Relaxed structures: amorphous SiO2/HfO2 with an oxide layer of 75% Tm and 25% Pa

Each slab has the added oxide between SiO2 below and HfO2 above. Learned potentials melted, quenched and relaxed it. DFT then relaxed only its middle, for up to 12 steps.

A slab (Hf24O110Pa2Si24Tm6), relaxed in r2SCAN:
166
Lattice="10.5 0 0 0 10.5 0 0 0 29" pbc="T T F"
O 9.89 1.242 5.014
O 2.17 0.05 5.055
O 4.675 0.869 5.08
O 7.197 1.579 5.257
O 4.207 8.718 5.417
O 5.341 3.475 5.535
Si 0.76 0.581 5.707
Si 3.661 10.243 5.685
Si 5.706 1.906 5.8
O 4.379 6.017 5.794
O 2.787 3.875 5.897
Si 8.631 1.666 6.007
Si 4.265 4.461 6.249
Si 4.683 7.5 6.407
O 0.191 9.733 6.414
O 1.183 1.843 6.633
O 8.65 3.185 6.596
O 0.354 4.46 6.565
O 6.298 7.531 6.668
Si 1.56 3.396 6.844
O 8.454 5.859 6.971
O 8.646 0.603 7.25
Si 9.352 4.511 7.2
O 3.704 10.429 7.31
O 5.608 1.663 7.417
Si 7.62 7.162 7.555
O 8.622 8.437 7.553
Si 9.533 9.768 7.557
O 3.813 7.754 7.763
O 4.452 4.374 7.873
Si 4.726 0.668 8.34
O 2.054 3.38 8.389
O 9.582 4.357 8.796
O 6.83 6.796 8.907
Si 3.557 3.411 8.955
O 10.28 9.847 9.047
O 3.975 1.842 9.199
Si 3.19 7.699 9.195
O 2.321 9.076 9.345
O 2.122 6.476 9.412
O 5.594 10.289 9.386
Si 0.921 9.328 10.121
O 4.407 7.569 10.184
Si 9.398 5.055 10.26
O 8.807 6.585 10.341
Si 7.262 7.057 10.417
O 3.368 3.904 10.501
O 0.476 7.919 10.807
Si 1.35 6.536 10.852
O 6.932 8.548 10.923
Si 6.08 9.949 10.906
O 0.356 5.239 10.964
O 8.295 4.212 11.108
O 1.372 10.263 11.404
O 7.221 0.473 11.472
O 6.492 6.138 11.525
O 1.34 2.505 11.903
Si 2.782 3.299 11.884
O 2.448 6.607 12.027
O 4.852 9.807 11.964
O 5.926 3.755 12.241
Si 7.194 4.778 12.194
Tm 4.528 7.566 12.189
O 3.922 2.087 12.412
O 9.174 1.8 12.575
Si 7.83 0.942 12.897
Pa 2.691 0.014 13.08
Si 0.166 2.332 13.085
O 2.836 4.306 13.064
Si 5.254 2.694 13.218
O 2.972 8.652 13.413
O 6.446 1.621 13.602
O 7.833 5.079 13.587
O 0.797 1.063 13.947
O 4.581 6.394 13.936
O 10.461 3.584 14.019
Hf 2.519 6.022 14.104
O 8.118 10.494 14.181
O 0.625 6.624 14.465
O 4.847 3.051 14.72
Tm 9.489 5.218 14.883
O 3.83 0.462 15.023
Tm 9.87 0.111 15.508
O 2.698 4.584 15.567
O 1.402 9.744 15.631
Tm 6.248 0.55 15.769
Si 4.04 3.845 15.892
Tm 5.003 7.074 15.856
O 2.96 7.213 15.879
O 7.548 6.466 15.977
O 6.252 9.012 16.117
Tm 0.989 7.669 16.363
Hf 2.448 0.625 16.534
O 5.216 4.829 16.473
O 9.474 8.786 16.514
O 8.498 3.788 16.679
O 10.302 5.876 16.795
O 8.268 0.989 16.885
O 3.637 2.579 16.936
O 0.523 1.381 17.009
Hf 7.766 8.114 17.166
Hf 7.126 5.084 17.398
O 5.895 6.87 17.896
O 5.565 0.92 18.049
Pa 9.427 2.352 18.106
O 2.965 10.128 18.115
O 0.527 3.817 18.486
O 8.282 6.589 18.523
O 6.11 3.729 18.639
Hf 10.107 5.729 18.662
O 0.935 7.299 18.663
Hf 4.317 2.808 18.839
O 7.149 8.992 19.045
O 8.583 4.269 19.256
O 3.215 4.303 19.372
O 3.787 7.37 19.468
Hf 6.521 0.321 19.596
O 7.916 1.77 19.713
Hf 5.73 7.391 19.718
O 2.805 1.762 19.866
Hf 3.117 10.277 20.065
Hf 1.538 3.488 20.192
Hf 2.052 7.152 20.253
Hf 7.083 3.647 20.365
O 0.1 2.14 20.486
O 5.472 2.079 20.545
O 5.042 9.432 20.47
O 0.73 5.477 20.57
O 6.008 5.544 20.591
O 1.715 9.065 20.647
O 3.726 0.292 22.172
O 8.977 0.289 22.166
O 3.736 3.785 22.171
O 8.987 3.779 22.167
O 3.728 7.294 22.175
O 8.98 7.289 22.168
O 1.005 0.289 22.366
O 6.254 0.288 22.367
O 1.014 3.786 22.359
O 6.263 3.787 22.359
O 1.007 7.288 22.366
O 6.255 7.289 22.369
Hf 5.142 2.039 22.654
Hf 10.392 2.038 22.651
Hf 5.146 5.536 22.656
Hf 10.398 5.534 22.65
Hf 5.14 9.04 22.66
Hf 10.392 9.039 22.652
Hf 2.475 0.29 23.756
Hf 7.727 0.287 23.752
Hf 2.479 3.786 23.753
Hf 7.731 3.784 23.75
Hf 2.478 7.289 23.757
Hf 7.73 7.286 23.753
O 3.77 2.039 24.129
O 9.02 2.033 24.125
O 3.774 5.537 24.125
O 9.025 5.533 24.118
O 3.769 9.044 24.132
O 9.021 9.038 24.123
O 1.328 2.042 24.181
O 6.58 2.04 24.18
O 1.334 5.536 24.18
O 6.586 5.535 24.18
O 1.328 9.039 24.179
O 6.581 9.038 24.183

A slab (Hf24O110Pa2Si24Tm6), relaxed in r2SCAN:
166
Lattice="10.5 0 0 0 10.5 0 0 0 29" pbc="T T F"
O 2.688 8.373 5.062
O 5.634 8.903 5.101
O 8.114 7.74 5.159
O 8.917 5.226 5.394
O 0.233 7.231 5.383
O 9.83 2.774 5.606
O 2.514 5.866 5.731
O 7.098 3.295 5.81
Si 9.237 6.753 5.822
Si 4.132 8.754 5.763
O 1.936 1.716 5.882
Si 1.753 7.309 5.909
Si 7.04 8.724 5.905
O 4.581 2.198 6.071
Si 8.638 3.799 6.107
O 4.945 4.82 6.052
O 7.721 10.191 6.125
Si 0.407 1.832 6.433
O 3.812 10.216 6.371
O 10.269 0.332 6.478
Si 5.612 3.394 6.475
Si 3.354 1.25 6.583
Si 3.883 5.871 6.627
O 4.424 7.41 6.651
Si 8.854 0.055 7.237
O 9.16 6.843 7.444
O 6.888 8.104 7.427
O 1.863 7.658 7.529
O 8.757 3.938 7.734
O 0.353 2.418 7.972
O 8.46 1.379 8.087
O 5.71 3.415 8.08
O 3.043 1.366 8.151
O 3.432 5.638 8.182
Si 8.254 7.881 8.299
O 9.001 9.326 8.282
Si 9.342 2.672 8.565
Si 2.546 6.866 8.807
Si 3.112 1.362 9.729
Si 5.55 3.191 9.692
O 1.331 6.312 9.669
O 8.005 7.194 9.719
O 3.517 7.852 9.704
O 9.253 2.871 10.121
O 6.616 2.162 10.244
O 3.648 10.435 10.242
O 4.087 2.556 10.256
O 1.667 1.629 10.37
O 5.527 4.626 10.504
Si 4.114 8.972 10.692
O 5.757 9.044 10.865
O 0.859 4.129 11.012
Si 0.9 5.737 11.107
Si 8.404 6.759 11.22
Si 0.97 2.599 11.439
O 9.952 6.413 11.424
Tm 8.037 2.225 11.737
O 7.629 5.443 11.766
Si 6.101 4.896 12.018
O 7.973 8.086 12.076
Si 6.84 9.239 12.077
O 10.226 1.863 12.153
O 1.942 6.128 12.227
O 3.557 8.737 12.237
O 7.433 0.193 12.492
O 6.184 3.399 12.73
O 1.991 2.573 12.827
O 5.287 5.898 12.969
Tm 4.172 2.475 13.15
O 5.945 8.95 13.457
O 4.292 0.456 13.572
Si 4.332 9.353 13.567
Tm 2.244 7.099 13.95
O 0.64 10.266 13.963
Hf 0.515 1.74 14.088
O 9.249 2.639 14.384
O 0.346 7.606 14.733
O 3.85 8.345 14.722
O 8.881 9.148 14.904
Tm 7.154 10.324 14.945
Tm 5.463 6.524 14.984
Si 10.495 9.19 14.971
O 7.489 5.48 15.114
O 3.289 5.635 15.066
O 3.837 2.985 15.201
O 7.018 2.01 15.726
Hf 8.354 3.809 15.724
O 6.709 8.149 15.832
O 1.067 2.038 15.94
Tm 8.767 7.062 15.916
Si 3.604 4.384 16.024
O 5.379 10.456 16.214
O 9.92 4.981 16.327
O 5.188 4.636 16.478
O 0.39 9.558 16.471
Pa 5.352 1.871 17.065
O 2.611 4.442 17.342
O 7.754 10.095 17.594
O 7.728 3.836 17.703
O 4.861 6.946 17.687
O 10.01 7.193 17.721
Hf 1.282 1.61 17.808
O 3.354 2.127 17.794
Pa 6.069 8.805 17.828
Hf 0.696 5.373 17.93
O 7.449 6.817 17.89
O 1.966 7.09 17.948
O 2.349 10.27 17.933
Hf 6.073 5.232 18.311
Hf 0.822 8.834 18.274
O 0.131 3.233 18.454
O 5.304 0.443 18.736
O 10.39 0.442 18.663
O 5.345 3.275 18.773
Hf 3.424 7.006 19.35
Hf 3.409 3.616 19.394
Hf 8.82 3.587 19.411
Hf 8.756 7.041 19.444
Hf 8.645 10.421 19.407
O 9.924 5.381 19.516
O 4.587 8.682 19.493
Hf 3.512 10.451 19.502
O 4.604 5.377 19.678
O 9.874 8.72 19.711
O 7.919 1.785 19.829
O 2.099 5.189 19.812
O 7.339 8.727 19.842
O 2.34 1.793 19.937
O 7.425 5.2 19.927
O 2.149 8.76 19.959
O 3.36 0 21.562
O 8.61 0.002 21.561
O 3.356 3.51 21.56
O 8.607 3.502 21.562
O 3.362 7.002 21.56
O 8.611 7.005 21.559
O 0.834 0.004 21.757
O 6.084 0.002 21.753
O 0.831 3.503 21.757
O 6.081 3.503 21.756
O 0.837 7.005 21.751
O 6.086 7.005 21.759
Hf 1.947 1.754 22.046
Hf 7.198 1.754 22.046
Hf 1.949 5.254 22.044
Hf 7.198 5.254 22.045
Hf 1.953 8.755 22.046
Hf 7.202 8.754 22.047
Hf 4.618 0.002 23.144
Hf 9.865 0.001 23.145
Hf 4.61 3.504 23.143
Hf 9.861 3.502 23.146
Hf 4.615 7.003 23.145
Hf 9.868 7.003 23.141
O 3.321 1.759 23.515
O 8.57 1.754 23.518
O 3.318 5.256 23.52
O 8.571 5.256 23.516
O 3.326 8.753 23.52
O 8.576 8.755 23.519
O 0.51 1.752 23.573
O 5.761 1.752 23.569
O 0.511 5.254 23.567
O 5.76 5.252 23.57
O 0.517 8.752 23.568
O 5.767 8.755 23.571

A slab (Hf24O110Pa2Si24Tm6), relaxed in r2SCAN:
166
Lattice="10.5 0 0 0 10.5 0 0 0 29" pbc="T T F"
O 8.064 9.692 5.039
O 6.904 7.275 5.28
O 8.141 2.042 5.48
O 1.143 9.414 5.544
O 1.685 6.778 5.55
O 9.667 7.594 5.555
O 4.306 6.373 5.677
Si 8.178 8.204 5.744
O 1.596 1.596 5.858
O 2.412 4.269 5.918
Si 8.206 0.493 6.034
Si 0.683 7.931 6.078
O 10.346 3.455 6.233
Si 2.838 5.842 6.204
Si 5.647 7.048 6.333
Si 0.858 0.258 6.426
O 9.749 0.4 6.548
Si 1.409 3.101 6.491
Si 8.802 3.103 6.557
O 8.108 4.556 6.732
O 6.993 0.261 7.129
O 5.395 8.51 7.062
O 7.948 8.412 7.365
O 6.148 6.028 7.481
O 0.767 7.976 7.708
O 2.857 6.079 7.798
Si 6.639 9.309 7.797
O 1.36 10.481 7.949
O 8.52 2.298 7.954
Si 7.375 5.182 8.049
O 1.627 2.932 8.078
Si 0.899 9.18 8.799
O 6.852 3.969 8.983
O 8.298 6.11 9.021
Si 7.54 2.557 9.296
Si 2.603 6.532 9.336
O 6.29 9.356 9.352
O 6.378 1.444 9.568
Si 1.652 3.553 9.599
O 1.762 5.189 9.741
O 1.985 8.11 9.655
O 0.031 9.609 10.022
O 0.229 3.341 10.344
O 3.902 6.549 10.295
Si 6.633 0.074 10.392
O 2.768 2.737 10.459
O 8.262 10.492 10.528
Si 8.26 6.383 10.631
O 8.216 2.728 10.741
O 3.304 0.008 10.992
O 8.64 7.989 10.982
Si 9.322 9.462 11.107
O 9.491 5.545 11.258
O 6.884 6.281 11.399
Si 2.801 1.455 11.504
Si 10.299 4.212 11.641
Tm 1.777 9.317 11.821
O 6.029 10.234 11.817
Si 3.892 6.693 11.93
O 1.288 1.079 11.989
O 2.238 7.078 12.237
Si 8.02 2.626 12.383
O 1.146 4.745 12.412
O 4.612 8.04 12.421
Tm 6.715 8.144 12.48
O 10.099 9.605 12.489
O 4.288 5.341 12.695
O 3.795 1.843 12.761
O 9.521 3.329 12.752
O 6.774 3.439 12.909
O 8.265 1.183 12.989
Si 1.358 6.132 13.258
Tm 4.634 10.375 13.54
Tm 10.287 1.172 13.583
Tm 3.112 3.716 13.716
O 2.599 9.62 13.743
O 0.179 6.84 14.06
Tm 6.051 4.894 14.172
O 6.794 6.876 14.198
O 1.423 2.652 14.268
O 6.39 9.314 14.427
O 2.305 5.639 14.475
Si 2.255 9.848 15.345
Si 6.614 7.998 15.395
O 0.922 0.293 15.466
O 4.321 4.086 15.471
O 9.448 2.298 15.699
O 7.445 4.508 15.709
O 3.608 0.19 15.789
Hf 1.075 6.454 15.942
O 2.08 8.306 15.931
Hf 0.908 2.363 16.11
O 5.181 7.717 16.127
O 0.45 4.456 16.248
O 7.897 7.812 16.369
Pa 8.847 4.085 16.992
O 2.577 6.01 17.241
O 2.505 2.517 17.406
Hf 3.858 4.266 17.444
O 10.438 6.623 17.642
Pa 3.841 7.865 17.769
Hf 3.776 0.832 18.049
O 10.436 2.413 18.043
O 4.976 2.595 17.961
O 5.007 5.857 18.01
O 10.273 9.648 18.044
O 2.549 9.683 17.952
O 5.088 9.711 17.967
O 7.806 9.856 17.965
O 7.8 2.554 18.142
Hf 8.937 8.049 18.089
O 7.947 5.509 18.405
Hf 9.022 0.864 18.528
O 2.477 4.404 19.225
Hf 1.088 6.061 19.388
O 2.369 7.684 19.412
Hf 6.31 2.457 19.503
Hf 1.331 2.745 19.482
Hf 6.39 6.116 19.474
O 7.599 7.872 19.549
Hf 1.206 9.567 19.461
Hf 6.454 9.617 19.473
O 2.404 0.997 19.563
O 5.121 7.839 19.826
O 5.068 0.846 19.88
O 10.482 4.388 19.927
O 10.37 7.817 19.928
O 7.621 0.834 19.966
O 10.399 0.783 20.006
O 5.58 4.291 20.005
O 1.083 2.588 21.592
O 6.338 2.585 21.6
O 1.087 6.084 21.592
O 6.338 6.079 21.596
O 1.083 9.582 21.591
O 6.332 9.588 21.599
O 3.808 2.584 21.785
O 9.058 2.589 21.796
O 3.81 6.085 21.793
O 9.059 6.088 21.788
O 3.806 9.587 21.794
O 9.052 9.585 21.783
Hf 4.923 0.837 22.083
Hf 10.168 0.835 22.072
Hf 4.925 4.334 22.08
Hf 10.173 4.339 22.077
Hf 4.921 7.836 22.08
Hf 10.172 7.838 22.073
Hf 2.335 2.584 23.176
Hf 7.586 2.586 23.186
Hf 2.335 6.084 23.179
Hf 7.588 6.085 23.181
Hf 2.332 9.584 23.178
Hf 7.586 9.584 23.18
O 1.036 0.835 23.544
O 1.039 7.837 23.548
O 3.477 0.839 23.604
O 6.289 0.839 23.559
O 8.731 0.83 23.6
O 1.037 4.34 23.554
O 3.479 4.33 23.599
O 6.289 4.335 23.558
O 8.733 4.34 23.605
O 3.48 7.834 23.604
O 6.292 7.834 23.55
O 8.733 7.837 23.601

A slab (Hf24O110Pa2Si24Tm6), relaxed in r2SCAN:
166
Lattice="10.5 0 0 0 10.5 0 0 0 29" pbc="T T F"
O 3.106 8.949 5.058
O 0.48 10.253 5.088
O 5.95 8.423 5.21
O 4.925 0.256 5.539
O 8.492 9.428 5.646
Si 4.584 9.181 5.736
O 8.967 1.576 5.788
Si 1.683 9.349 5.782
O 7.892 6.78 5.885
Si 9.61 0.079 5.966
Si 7.364 8.308 6.054
O 0.907 7.991 6.175
O 6.48 2.259 6.302
O 8.209 4.13 6.478
O 10.202 5.732 6.597
Si 5.309 1.259 6.743
Si 8.014 2.541 6.71
Si 8.597 5.654 6.828
O 3.987 2.076 7.112
O 2.145 10.183 7.093
Si 0.682 6.831 7.253
O 4.511 8.769 7.33
O 10.131 0.107 7.523
O 2.105 6.207 7.625
O 7.072 8.589 7.637
O 5.833 0.377 8.006
Si 1.116 0.447 8.087
O 1.533 2.036 8.072
O 8.243 2.182 8.282
Si 3.064 2.583 8.31
Si 5.747 9.278 8.276
O 3.358 4.165 8.377
O 8.265 6.064 8.378
O 0.012 7.313 8.658
Si 2.675 5.5 8.945
Si 9.149 6.929 9.4
O 1.197 10.393 9.599
O 3.794 2.005 9.654
O 1.247 4.859 9.7
Si 8.049 2.473 9.85
O 3.642 6.276 9.92
O 5.736 8.99 9.856
O 6.47 2.967 10.062
O 9.271 3.542 10.178
O 8.516 8.09 10.325
O 8.255 1.114 10.64
Si 10.472 4.532 10.636
Si 5.009 2.476 10.662
O 9.614 5.989 10.689
O 2.478 8.511 11.042
Si 1.794 9.896 10.976
Tm 7.325 9.87 11.07
O 5.333 1.008 11.384
O 4.428 3.475 11.742
Tm 4.155 7.27 11.656
O 0.408 4.233 12.136
O 1.599 0.289 12.233
Hf 9.081 7.364 12.256
O 9.268 9.437 12.533
O 7.038 8.103 12.733
O 0.438 7.387 12.825
Si 5.012 0.431 12.862
O 4.223 9.522 12.861
O 2.854 6.089 12.971
O 5.454 5.867 13.108
O 6.586 0.008 13.198
O 8.282 5.807 13.184
Tm 3.969 4.043 13.65
Si 0.632 3.997 13.73
Si 6.826 5.379 13.752
Si 1.618 6.765 13.768
O 6.679 3.741 13.882
O 9.04 1.141 13.973
O 4.439 1.459 13.972
O 2.006 3.245 13.965
Si 6.812 9.078 13.988
Si 9.479 10.13 13.981
Tm 2.385 9.945 14.077
O 9.656 3.631 14.347
O 0.786 5.519 14.477
Hf 7.968 2.546 14.827
O 2.154 7.933 14.754
O 8.244 9.296 14.856
O 0.304 9.906 14.86
O 5.844 8.925 15.239
O 7.076 5.931 15.342
O 6.779 1.042 15.774
Tm 9.532 5.266 15.935
O 3.461 10.262 15.88
Hf 4.732 1.245 16.112
O 4.402 3.296 16.069
O 4.518 6.386 16.218
O 8.019 3.603 16.496
O 9.88 7.398 16.462
Si 6.067 6.311 16.551
O 0.429 3.901 16.656
Hf 7.253 9.719 16.806
Tm 4.2 8.441 16.921
Pa 0.512 8.908 17.067
O 6.522 7.703 17.309
O 2.291 7.882 17.623
O 1.513 0.09 17.711
O 9.034 10.002 17.737
O 5.557 10.223 17.688
O 6.146 5.265 17.847
O 4.029 1.683 18.039
Pa 3.994 3.963 18.11
O 2.269 5.269 18.054
O 9.195 5.27 18.143
O 7.444 1.639 18.339
Hf 7.67 3.693 18.473
Hf 0.518 4.003 18.52
O 9.493 2.775 19.145
O 2.087 2.859 19.1
O 4.275 7.633 19.133
O 5.705 3.118 19.214
O 0.387 7.825 19.209
Hf 9.072 0.808 19.424
Hf 2.265 0.911 19.377
Hf 5.71 1.057 19.411
Hf 2.331 6.779 19.365
Hf 5.998 6.688 19.573
Hf 9.3 6.677 19.61
O 7.634 7.739 19.656
O 4.033 5.209 19.928
O 3.971 0.061 20.028
O 0.443 0.189 20.022
O 7.492 5.136 20.049
O 0.542 5.399 20.055
O 7.373 10.474 20.087
O 2.232 1.218 21.649
O 5.733 1.217 21.652
O 9.233 1.218 21.652
O 2.234 6.469 21.658
O 5.733 6.465 21.655
O 9.237 6.469 21.655
O 2.237 3.942 21.847
O 5.735 3.938 21.849
O 5.736 9.188 21.847
O 9.235 9.19 21.849
O 9.236 3.942 21.852
O 2.236 9.19 21.85
Hf 0.486 5.057 22.14
Hf 3.986 5.056 22.138
Hf 7.486 5.054 22.137
Hf 0.484 10.305 22.133
Hf 3.987 10.303 22.132
Hf 7.487 10.305 22.136
Hf 2.236 2.467 23.235
Hf 5.735 2.466 23.238
Hf 9.236 2.467 23.238
Hf 2.235 7.719 23.243
Hf 5.735 7.718 23.239
Hf 9.235 7.718 23.24
O 0.485 1.172 23.605
O 3.985 1.171 23.603
O 7.486 1.171 23.61
O 0.484 6.423 23.614
O 3.987 6.422 23.611
O 7.486 6.422 23.608
O 0.488 3.612 23.662
O 3.985 3.613 23.663
O 7.484 3.612 23.664
O 0.485 8.866 23.662
O 3.986 8.864 23.663
O 7.484 8.863 23.663

A slab (Hf24O110Pa2Si24Tm6), relaxed in r2SCAN:
166
Lattice="10.5 0 0 0 10.5 0 0 0 29" pbc="T T F"
O 5.563 3.87 5.137
O 8.309 4.967 5.151
O 2.836 3.386 5.371
O 0.028 6.51 5.41
O 0.514 9.245 5.526
O 0.252 3.848 5.634
O 1.137 1.319 5.828
Si 7.028 4.199 5.838
Si 9.777 5.136 5.872
O 6.629 0.207 6.031
O 9.182 0.542 6.05
O 7.637 2.713 6.047
Si 4.324 3.213 6.013
O 4.456 1.588 6.141
Si 1.472 2.885 6.107
Si 0.607 7.782 6.24
O 4.326 9.26 6.19
Si 0.201 0.11 6.361
Si 7.81 1.194 6.546
Si 5.103 0.162 6.583
O 2.194 7.564 6.559
O 6.644 5.121 7.133
Si 3.623 8.075 7.129
O 4.559 6.758 7.343
O 4.365 4.037 7.435
O 9.522 5.233 7.46
O 10.154 7.907 7.564
O 1.792 2.909 7.699
Si 5.218 5.362 7.902
O 0.399 10.289 7.983
O 7.838 1.337 8.148
O 5.194 0.178 8.191
O 3.38 8.829 8.555
Si 10.381 8.952 8.796
Si 9.417 4.938 9.046
Si 0.973 2.804 9.095
O 10.233 1.793 9.189
Si 4.541 9.688 9.315
Si 8.857 0.925 9.362
O 8.201 3.871 9.36
O 0.37 4.257 9.468
O 5.461 5.768 9.457
O 9.079 9.794 9.472
O 0.844 8.422 9.925
O 9.198 6.221 9.966
O 5.502 8.522 9.974
O 2.182 2.321 10.058
O 3.79 0.095 10.447
Si 5.492 6.971 10.575
O 8.176 1.573 10.692
Si 7.727 3.151 10.752
O 6.062 3.117 10.877
Si 2.811 1.246 11.044
Tm 2.028 7.47 11.284
O 4.106 6.814 11.463
O 6.582 6.638 11.747
O 1.581 0.544 11.838
O 8.303 3.985 11.991
Tm 8.914 5.999 11.981
O 3.687 2.195 12.08
O 0.888 5.988 12.136
Si 5.282 2.732 12.223
O 6.045 1.486 12.907
O 4.96 4.017 13.191
O 9.808 7.67 13.201
Si 0.82 0.815 13.257
O 0.366 2.413 13.296
Tm 5.069 6.13 13.337
O 2.23 8.089 13.372
O 10.012 10.377 13.422
O 4.781 9.769 13.852
Hf 0.95 6.576 14.046
Si 5.569 0.667 14.239
Tm 2.92 3.162 14.187
O 9.957 4.953 14.189
Si 9.691 8.97 14.152
O 2.755 5.395 14.295
O 1.949 0.543 14.376
Si 10.182 3.357 14.504
O 6.889 6.435 14.634
O 8.184 8.901 14.717
O 4.375 1.654 14.843
Hf 3.123 9.342 14.812
O 8.719 2.943 15.107
O 6.741 0.574 15.293
O 0.32 8.661 15.3
Si 7.516 7.676 15.539
O 0.901 3.185 15.586
O 3.632 7.582 15.846
Tm 8.033 4.92 15.954
O 3.659 3.674 16.129
O 1.034 6.365 16.162
Hf 2.833 5.573 16.41
O 8.72 6.908 16.421
O 3.889 10.185 16.531
Tm 7.871 1.648 16.633
O 6.451 8.252 16.565
Hf 4.021 1.763 16.884
O 9.792 1.073 17.304
Hf 0.287 8.008 17.31
O 2.137 1.414 17.519
O 5.88 2.125 17.532
O 6.573 5.018 17.5
O 9.336 3.978 17.558
Hf 0.567 2.633 17.689
O 1.892 9.083 17.795
O 1.898 4.32 17.862
Hf 4.042 8.552 17.862
O 9.153 9.051 17.984
O 3.126 6.613 18.174
O 5.75 9.927 18.327
Hf 7.176 8.434 18.471
O 0.368 6.624 18.864
O 5.426 7.375 18.874
O 7.92 1.555 18.991
O 3.952 1.45 19.197
Hf 2.133 0.167 19.315
Hf 9.457 0.201 19.306
Pa 9.203 5.266 19.3
Hf 5.862 5.464 19.289
Pa 5.964 1.177 19.502
O 0.521 1.567 19.488
Hf 2.185 5.412 19.457
O 7.736 6.742 19.477
O 3.635 9.34 19.778
O 4.061 4.567 19.862
O 0.471 4.242 19.977
O 7.412 4.178 19.976
O 0.513 9.529 19.966
O 7.619 9.687 20
O 2.24 0.223 21.575
O 5.745 0.221 21.575
O 9.244 0.225 21.576
O 2.249 5.474 21.589
O 5.748 5.473 21.589
O 9.251 5.478 21.595
O 2.244 2.947 21.78
O 5.747 2.946 21.777
O 9.247 2.95 21.783
O 2.249 8.194 21.772
O 5.747 8.192 21.773
O 9.248 8.197 21.781
Hf 0.497 4.065 22.076
Hf 3.997 4.062 22.069
Hf 7.497 4.064 22.074
Hf 0.499 9.312 22.057
Hf 3.998 9.31 22.055
Hf 7.496 9.31 22.059
Hf 2.244 1.472 23.163
Hf 5.745 1.472 23.162
Hf 9.244 1.472 23.165
Hf 2.251 6.727 23.17
Hf 5.748 6.726 23.171
Hf 9.25 6.729 23.177
O 0.492 0.177 23.532
O 3.995 0.179 23.527
O 7.494 0.177 23.531
O 4 5.43 23.544
O 7.498 5.431 23.549
O 0.495 2.619 23.598
O 3.995 2.62 23.592
O 7.494 2.619 23.596
O 0.505 5.431 23.552
O 0.502 7.875 23.591
O 3.999 7.875 23.591
O 7.496 7.874 23.592
